Relaxed surfaces of LiCdAlP2 (I212121)

Miller indices refer to the conventional cell with roughly a = 5.8 Å, b = 5.8 Å, c = 11.4 Å. A slab's termination, or an adsorbate's site, needn't be the most stable one. Unless it was free, the lattice is the bulk crystal's, which may come from another functional.

A (102) slab (12 Al, 12 Cd, 12 Li and 24 P atoms), relaxed in r2SCAN:
60
Lattice="5.8751 0 0 0 16.2564 0 0 0 24.7508" pbc="T T F"
Li 1.532 13.031 6.891
Li 1.469 1.176 7.006
P 5.738 3.066 7.15
P 5.626 7.132 7.124
P 0.335 15.172 7.166
P 0.13 11.031 7.286
Cd 4.636 0.754 7.726
Al 4.76 5.069 7.677
Al 4.742 9.183 7.755
Cd 4.768 13.167 7.939
Cd 1.427 7.014 9.064
P 2.938 9.207 9.235
Al 1.442 11.082 9.246
Li 4.236 2.911 9.264
Cd 1.319 3.077 9.343
P 2.636 13.157 9.274
Al 1.363 15.206 9.289
P 3.086 5.033 9.361
Li 4.329 7.122 9.44
P 2.79 0.853 9.473
Li 1.432 8.92 11.239
P 5.797 15.223 11.242
Al 4.332 0.871 11.349
P 0.196 11.061 11.331
Cd 4.315 12.968 11.296
P 5.562 2.938 11.368
Al 4.338 5.013 11.428
P 5.859 6.87 11.412
Li 1.408 13.198 11.438
Cd 4.388 9.086 11.52
Cd 1.451 2.828 13.231
P 2.921 5.044 13.339
Al 1.4 6.901 13.323
Li 4.345 14.972 13.313
P 3.134 0.853 13.42
P 2.625 8.976 13.382
Al 1.395 11.043 13.402
Li 4.37 2.994 13.512
P 2.86 12.947 13.509
Cd 1.377 15.202 13.455
Li 1.391 4.792 15.311
P 5.727 11.061 15.278
P 0.149 6.881 15.39
Cd 4.256 8.837 15.408
Al 4.379 0.832 15.505
P 0 2.707 15.516
Li 1.298 9.003 15.487
Al 4.3 12.965 15.462
P 5.574 15.014 15.477
Cd 4.365 4.9 15.687
Cd 1.831 15.004 16.811
Al 1.805 2.731 16.996
Cd 1.698 11.16 17.025
Al 1.822 6.845 17.074
P 3.068 0.883 17.465
P 2.689 4.782 17.627
P 2.8 8.848 17.601
P 3.272 12.999 17.585
Li 4.406 10.738 17.745
Li 4.469 15.139 17.86

A (110) slab (6 Al, 6 Cd, 6 Li and 12 P atoms), relaxed in r2SCAN with the first 10 atoms held:
30
Lattice="7.0254 0 0 -2.1641 6.6838 0 0 0 24.9849" pbc="T T F"
P 3.131 4.304 11.322
Al 5.223 0.02 11.488
Cd 0.78 3.251 11.488
Li -1.516 4.921 11.488
P 0.502 0.691 11.655
P 4.038 0.722 13.446
Li 6.351 1.727 13.554
Cd 4.055 3.397 13.554
Al -0.388 6.628 13.554
P -0.431 4.237 13.663
P 0.819 0.963 6.958
Li 3.219 1.563 7.031
P 2.968 4.003 7.484
Cd 3.675 6.47 7.788
Al 0.85 3.042 7.859
Cd 1.649 0.184 9.329
P -0.581 4.142 9.32
Al 4.189 3.299 9.395
Li 1.763 5.118 9.404
P 4.199 0.916 9.508
P 0.627 0.939 15.418
Li 2.984 1.542 15.605
Al 0.636 3.341 15.674
Cd 3.13 6.557 15.651
P 2.975 3.998 15.895
Al 4.586 2.925 17.277
Cd -0.385 6.378 17.28
P -0.401 3.895 17.739
P 4.098 0.76 17.825
Li 1.936 4.945 18.088

A (012) slab (12 Al, 12 Cd, 12 Li and 24 P atoms), relaxed in r2SCAN:
60
Lattice="5.8127 0 0 0 16.3459 0 0 0 24.9191" pbc="T T F"
Li 0.068 8.252 7.011
Li 0.143 12.191 7.027
P 4.311 13.973 6.98
P 4.555 1.982 7.256
P 4.222 10.219 7.262
Cd 3.233 4.074 7.522
P 4.384 6.364 7.494
Cd 3.304 16.17 7.676
Al 3.231 8.29 8.009
Al 3.278 12.233 7.985
Li 2.859 2.074 9.244
Cd 5.668 14.425 9.158
Al 5.722 2.083 9.271
P 1.262 4.104 9.338
P 1.33 8.055 9.271
Al 5.745 6.068 9.424
P 1.479 12.283 9.427
P 1.384 0.14 9.499
Li 2.827 6.027 9.518
Cd 5.753 10.181 9.484
P 4.303 1.945 11.271
Al 2.819 0.057 11.446
P 4.452 6.192 11.443
Cd 2.842 8.299 11.41
Li 5.714 12.466 11.356
P 4.125 14.379 11.421
Li 5.756 0.005 11.486
Cd 2.799 4.034 11.525
Al 2.814 12.388 11.45
P 4.26 10.468 11.579
P 1.353 12.213 13.34
Cd 5.706 2.301 13.394
Li 2.85 6.33 13.433
P 1.546 0.143 13.476
Al 5.725 6.278 13.474
P 1.218 8.302 13.498
Al 5.72 10.293 13.469
Cd 5.748 14.382 13.509
P 1.396 4.39 13.648
Li 2.807 10.215 13.563
Li 5.733 0.308 15.401
P 4.29 6.196 15.42
Cd 2.847 12.5 15.435
Al 2.839 0.267 15.495
P 4.385 10.398 15.492
P 4.168 2.231 15.581
Al 2.815 4.253 15.648
P 4.236 14.626 15.648
Li 5.765 4.261 15.675
Cd 2.762 8.256 15.761
Al 0.372 10.448 16.934
Al 0.325 14.391 16.91
Cd 0.397 6.511 17.243
Cd 0.327 2.261 17.397
P 1.477 16.317 17.425
P 1.649 4.353 17.663
P 1.316 12.462 17.657
P 1.405 8.708 17.939
Li 3.05 10.49 17.892
Li 2.974 14.429 17.908

A (101) slab (6 Al, 6 Cd, 6 Li and 12 P atoms), relaxed in r2SCAN with the first 14 atoms held:
30
Lattice="5.8751 0 0 -2.9376 6.3817 0 0 0 29.7773" pbc="T T F"
P 0 0.613 11.518
Cd 1.469 4.875 12.237
Li -1.469 5.124 12.365
P 3.174 3.073 12.948
Li 4.406 1.021 13.53
Cd 1.469 1.27 13.658
P 0 5.532 14.377
Al -1.469 3.719 14.91
P -0.236 1.749 15.535
Al 1.469 6.161 16.16
P 2.938 4.348 16.693
Cd 1.469 2.228 17.412
Li 4.406 2.477 17.54
P 3.174 0.426 18.123
Li 4.116 0.406 7.634
P -2.585 5.713 7.66
Li -1.436 3.621 8.13
Cd 1.855 4.106 8.971
P 2.952 1.803 9.231
Al 1.409 0.019 9.599
P -0.265 4.405 10.358
Al 4.421 2.402 10.933
Li 1.44 4.771 18.623
Cd -1.528 5.041 18.756
P -0.006 2.878 19.629
Al 4.363 1.045 20.125
P 2.581 5.412 20.768
Al 1.832 3.222 20.989
Cd 1.59 0.048 21.753
P 3.229 1.779 22.092
